Relaxed crystal structures

Zr2SnSi3 (C2221), relaxed in r2SCAN:
{"group": "C222_1", "cell": {"a": 5.286, "b": 8.969, "c": 9.196}, "sites": [["Zr", "4a", 0.2321, 0, 0], ["Zr", "4b", 0, 0.7523, 0.25], ["Sn", "4b", 0, 0.4082, 0.25], ["Si", "4b", 0, 0.0879, 0.25], ["Si", "8c", 0.2396, 0.1589, 0.4903]]}

Zr2GeSi3 (C2221), relaxed in r2SCAN:
{"group": "C222_1", "cell": {"a": 5.147, "b": 8.777, "c": 9.012}, "sites": [["Zr", "4a", 0.2491, 0, 0], ["Zr", "4b", 0, 0.7511, 0.25], ["Ge", "4b", 0, 0.4063, 0.25], ["Si", "4b", 0, 0.0951, 0.25], ["Si", "8c", 0.244, 0.1543, 0.496]]}

Ti2SnSi3 (C2221), relaxed in r2SCAN:
{"group": "C222_1", "cell": {"a": 5.031, "b": 8.57, "c": 8.77}, "sites": [["Ti", "4a", 0.2251, 0, 0], ["Ti", "4b", 0, 0.7559, 0.25], ["Sn", "4b", 0, 0.4183, 0.25], ["Si", "4b", 0, 0.0847, 0.25], ["Si", "8c", 0.2349, 0.1704, 0.4901]]}

Hf2GeSi3 (C2221), relaxed in r2SCAN:
{"group": "C222_1", "cell": {"a": 5.078, "b": 8.685, "c": 8.917}, "sites": [["Hf", "4a", 0.2485, 0, 0], ["Hf", "4b", 0, 0.7509, 0.25], ["Ge", "4b", 0, 0.4071, 0.25], ["Si", "4b", 0, 0.0938, 0.25], ["Si", "8c", 0.2444, 0.1557, 0.4964]]}

SnSi3 (Pm-3m), relaxed in r2SCAN:
{"group": "Pm-3m", "cell": {"a": 4.174}, "sites": [["Sn", "1a", 0, 0, 0], ["Si", "3c", 0, 0.5, 0.5]]}
